Relaxed structures: Pnma Cr3C(011) on Pm-3m NdHg(110)

1 cell of Cr3C(011) on 2 of NdHg(110), with [100] along [1-10]; the film is strained by +3.6% and −4.2% in the plane and +0.9% along its normal. The learned potential PET-MAD placed the film on the substrate, for up to three pairs of terminations. DFT then relaxed up to 6 Å on each side of the interface, with the rest of the substrate held and the rest of the film rigid, and the same atoms of each slab alone.

The interface (16 C, 48 Cr, 10 Hg and 10 Nd atoms), relaxed in r2SCAN+rVV10:
84
Lattice="0 5.3741 0 -7.6001 0 0 0 0 40.32" pbc="T T F"
Nd -3.804 5.356 6.734
Nd -0.004 5.356 6.734
Hg -5.704 2.67 6.979
Hg -1.904 2.67 6.979
Hg -5.691 5.372 9.43
Hg -1.891 5.372 9.43
Nd -7.599 2.682 9.714
Nd -3.799 2.682 9.714
Nd -3.8 0 12.439
Nd 0 0 12.439
Hg -5.7 2.687 12.439
Hg -1.9 2.687 12.439
Hg -1.927 0.027 15.101
Hg -5.727 5.339 15.102
Nd -3.883 2.689 15.216
Nd -0.085 2.676 15.217
Hg -5.768 2.695 17.825
Hg -1.971 2.65 17.83
Nd -7.525 0.029 17.913
Nd -3.725 5.317 17.913
Cr -0.281 2.262 20.032
Cr -4.08 3.072 20.034
Cr -2.408 1.285 20.186
Cr -6.21 4.048 20.181
C -6.747 0.703 20.611
C -2.948 4.629 20.62
Cr -4.636 0.349 20.78
Cr -0.839 4.982 20.78
Cr -5.896 2.218 21.593
Cr -2.096 3.114 21.6
C -3.807 1.977 21.742
C -0.006 3.355 21.742
Cr -2.636 0.354 22.366
Cr -6.435 4.98 22.358
Cr -0.508 1.44 22.535
Cr -4.305 3.888 22.544
Cr -4.788 1.14 23.365
Cr -0.984 4.191 23.37
Cr -2.737 2.27 23.843
Cr -6.539 3.062 23.829
C -1.489 0.666 24.206
C -5.294 4.663 24.198
Cr -6.997 0.378 24.529
Cr -3.188 4.941 24.534
Cr -4.508 3.053 25.249
Cr -0.71 2.273 25.259
C -6.196 1.986 25.53
C -2.373 3.34 25.561
Cr -4.952 0.401 25.917
Cr -1.18 4.97 25.957
Cr -2.934 1.498 26.403
Cr -6.662 3.84 26.392
Cr -7.167 1.134 27.085
Cr -3.436 4.163 27.095
Cr -1.324 3.032 27.532
Cr -5.149 2.226 27.569
C -0.131 4.66 27.924
C -3.906 0.639 27.956
Cr -1.791 0.356 28.228
Cr -5.595 4.945 28.236
Cr -3.134 2.277 28.937
Cr -6.942 3.034 28.929
C -1.033 1.981 29.294
C -4.829 3.319 29.305
Cr -7.418 0.349 29.669
Cr -3.614 4.952 29.688
Cr -5.341 1.484 30.162
Cr -1.54 3.819 30.154
Cr -2.086 1.136 30.835
Cr -5.89 4.167 30.837
Cr -7.552 2.24 31.193
Cr -3.751 3.056 31.198
C -6.322 0.673 31.765
C -2.524 4.629 31.761
Cr -4.244 0.365 32.032
Cr -0.444 4.935 32.022
Cr -5.451 2.349 32.74
Cr -1.652 2.956 32.734
C -3.417 1.964 32.898
C -7.218 3.338 32.886
Cr -2.109 0.517 33.321
Cr -5.92 4.786 33.321
Cr -7.549 1.372 33.427
Cr -3.747 3.932 33.43

The strained slab of Pnma Cr3C(011) alone (16 C and 48 Cr atoms), relaxed in r2SCAN+rVV10:
64
Lattice="0 5.3741 0 -7.6001 0 0 0 0 26.88" pbc="T T F"
Cr -2.676 1.218 6.815
Cr -6.48 4.11 6.81
Cr -0.476 2.136 6.855
Cr -4.277 3.188 6.856
C -6.818 0.69 7.298
C -3.023 4.636 7.314
Cr -4.749 0.321 7.434
Cr -0.951 5.007 7.439
Cr -5.977 2.252 8.175
Cr -2.178 3.073 8.18
C -3.887 1.963 8.468
C -0.088 3.362 8.467
Cr -2.674 0.403 9.024
Cr -6.473 4.927 9.014
Cr -0.542 1.452 9.31
Cr -4.337 3.876 9.31
Cr -4.886 1.154 10.049
Cr -1.082 4.173 10.054
Cr -2.807 2.273 10.53
Cr -6.61 3.056 10.517
C -1.565 0.655 10.911
C -5.368 4.668 10.9
Cr -7.07 0.36 11.229
Cr -3.262 4.951 11.234
Cr -4.581 3.05 11.948
Cr -0.783 2.269 11.957
C -6.27 1.983 12.228
C -2.447 3.337 12.26
Cr -5.026 0.398 12.616
Cr -1.254 4.967 12.655
Cr -3.007 1.495 13.102
Cr -6.736 3.837 13.091
Cr -7.241 1.131 13.784
Cr -3.51 4.16 13.793
Cr -1.397 3.029 14.23
Cr -5.223 2.223 14.267
C -0.204 4.657 14.622
C -3.979 0.635 14.654
Cr -1.865 0.352 14.927
Cr -5.669 4.942 14.935
Cr -3.207 2.273 15.635
Cr -7.015 3.031 15.627
C -1.107 1.978 15.992
C -4.903 3.316 16.004
Cr -7.491 0.345 16.368
Cr -3.687 4.949 16.386
Cr -5.415 1.481 16.86
Cr -1.613 3.816 16.852
Cr -2.159 1.133 17.533
Cr -5.964 4.164 17.535
Cr -0.026 2.237 17.891
Cr -3.825 3.053 17.897
C -6.395 0.67 18.464
C -2.598 4.626 18.459
Cr -4.317 0.362 18.731
Cr -0.517 4.932 18.72
Cr -5.524 2.346 19.439
Cr -1.726 2.952 19.433
C -3.49 1.961 19.597
C -7.291 3.334 19.584
Cr -2.183 0.514 20.019
Cr -5.994 4.783 20.02
Cr -0.023 1.369 20.125
Cr -3.821 3.929 20.129

The interface (16 C, 48 Cr, 10 Hg and 10 Nd atoms), relaxed in r2SCAN+rVV10:
84
Lattice="0 5.3741 0 -7.6001 0 0 0 0 40.96" pbc="T T F"
Nd -3.804 5.356 6.7
Nd -0.004 5.356 6.7
Hg -5.704 2.67 6.945
Hg -1.904 2.67 6.945
Hg -5.691 5.372 9.396
Hg -1.891 5.372 9.396
Nd -7.599 2.682 9.68
Nd -3.799 2.682 9.68
Nd -3.8 0 12.405
Nd 0 0 12.405
Hg -5.7 2.687 12.405
Hg -1.9 2.687 12.405
Nd -7.598 2.693 15.046
Nd -3.799 2.69 15.046
Hg -5.702 0.018 15.535
Hg -1.901 5.368 15.535
Hg -5.667 2.727 17.487
Hg -1.864 2.675 17.485
Nd -0.051 0.131 18.494
Nd -3.851 5.271 18.492
Cr -1.708 2.387 20.119
Cr -5.505 3.018 20.122
C -7.105 2.034 20.518
C -3.305 3.374 20.512
Cr -5.891 0.451 20.907
Cr -2.089 4.96 20.903
Cr -3.803 1.532 21.286
Cr -0.005 3.875 21.288
Cr -0.682 1.187 21.803
Cr -4.481 4.223 21.798
Cr -6.143 2.287 22.482
Cr -2.348 3.126 22.475
C -4.898 0.672 22.802
C -1.098 4.732 22.8
Cr -2.817 0.389 23.15
Cr -6.612 5.011 23.148
Cr -4.152 2.308 23.855
Cr -0.348 3.094 23.856
C -2.039 2.045 24.189
C -5.847 3.363 24.216
Cr -0.795 0.456 24.529
Cr -4.605 4.955 24.539
Cr -6.339 1.49 25.022
Cr -2.529 3.917 25.016
Cr -3.04 1.187 25.703
Cr -6.909 4.217 25.712
Cr -4.796 3.086 26.149
Cr -1.022 2.28 26.186
C -3.603 4.714 26.541
C -7.378 0.692 26.573
Cr -5.264 0.409 26.846
Cr -1.468 4.999 26.854
Cr -6.593 2.326 27.605
Cr -2.791 3.107 27.595
C -4.479 2.04 27.876
C -0.656 3.394 27.907
Cr -3.235 0.455 28.263
Cr -7.064 5.024 28.303
Cr -1.217 1.552 28.749
Cr -4.945 3.893 28.738
Cr -5.493 1.198 29.412
Cr -1.71 4.238 29.422
Cr -3.453 2.318 29.925
Cr -7.245 3.114 29.906
C -6.024 4.732 30.243
C -2.228 0.699 30.269
Cr -0.117 0.416 30.612
Cr -3.919 5.026 30.609
Cr -1.465 2.339 31.316
Cr -5.267 3.099 31.308
C -6.964 2.076 31.679
C -3.16 3.367 31.685
Cr -5.744 0.429 31.996
Cr -1.947 5.008 32.01
Cr -3.632 1.529 32.605
Cr -7.425 3.924 32.589
Cr -0.434 1.23 33.172
Cr -4.241 4.215 33.169
Cr -5.873 2.238 33.575
Cr -2.056 3.184 33.575
C -4.837 0.59 33.911
C -1.029 4.85 33.91
Cr -2.714 0.449 34.201
Cr -6.509 4.97 34.204

The strained slab of Pnma Cr3C(011) alone (16 C and 48 Cr atoms), relaxed in r2SCAN+rVV10:
64
Lattice="0 5.3741 0 -7.6001 0 0 0 0 28" pbc="T T F"
Cr -1.626 2.293 7.009
Cr -5.426 3.106 7.005
C -7.119 2.151 7.31
C -3.319 3.251 7.299
Cr -6.08 0.501 7.665
Cr -2.277 4.903 7.661
Cr -3.937 1.492 8.056
Cr -0.135 3.913 8.058
Cr -0.739 1.257 8.686
Cr -4.54 4.15 8.673
Cr -6.195 2.307 9.232
Cr -2.401 3.105 9.224
C -4.975 0.651 9.567
C -1.175 4.751 9.566
Cr -2.875 0.4 9.908
Cr -6.669 4.997 9.906
Cr -4.189 2.293 10.652
Cr -0.387 3.104 10.653
C -2.077 2.033 10.95
C -5.886 3.371 10.979
Cr -0.842 0.436 11.326
Cr -4.654 4.972 11.332
Cr -6.391 1.491 11.786
Cr -2.583 3.913 11.778
Cr -3.081 1.187 12.477
Cr -6.95 4.216 12.487
Cr -4.838 3.085 12.924
Cr -1.063 2.279 12.96
C -7.42 0.692 13.348
C -3.645 4.713 13.316
Cr -5.305 0.409 13.62
Cr -1.509 4.998 13.628
Cr -6.634 2.326 14.379
Cr -2.832 3.106 14.37
C -4.521 2.039 14.65
C -0.698 3.393 14.682
Cr -3.277 0.454 15.038
Cr -7.105 5.023 15.077
Cr -1.259 1.551 15.524
Cr -4.987 3.893 15.513
Cr -5.535 1.197 16.187
Cr -1.751 4.237 16.197
Cr -3.494 2.317 16.699
Cr -7.286 3.113 16.681
C -2.269 0.698 17.044
C -6.066 4.731 17.018
Cr -0.158 0.415 17.387
Cr -3.96 5.026 17.384
Cr -1.506 2.338 18.091
Cr -5.309 3.098 18.082
C -7.005 2.076 18.454
C -3.201 3.366 18.459
Cr -5.786 0.428 18.771
Cr -1.989 5.008 18.785
Cr -3.673 1.528 19.379
Cr -7.467 3.924 19.363
Cr -0.475 1.229 19.947
Cr -4.283 4.215 19.943
Cr -5.915 2.238 20.349
Cr -2.097 3.183 20.35
C -4.879 0.589 20.686
C -1.071 4.85 20.684
Cr -2.756 0.449 20.976
Cr -6.551 4.97 20.978
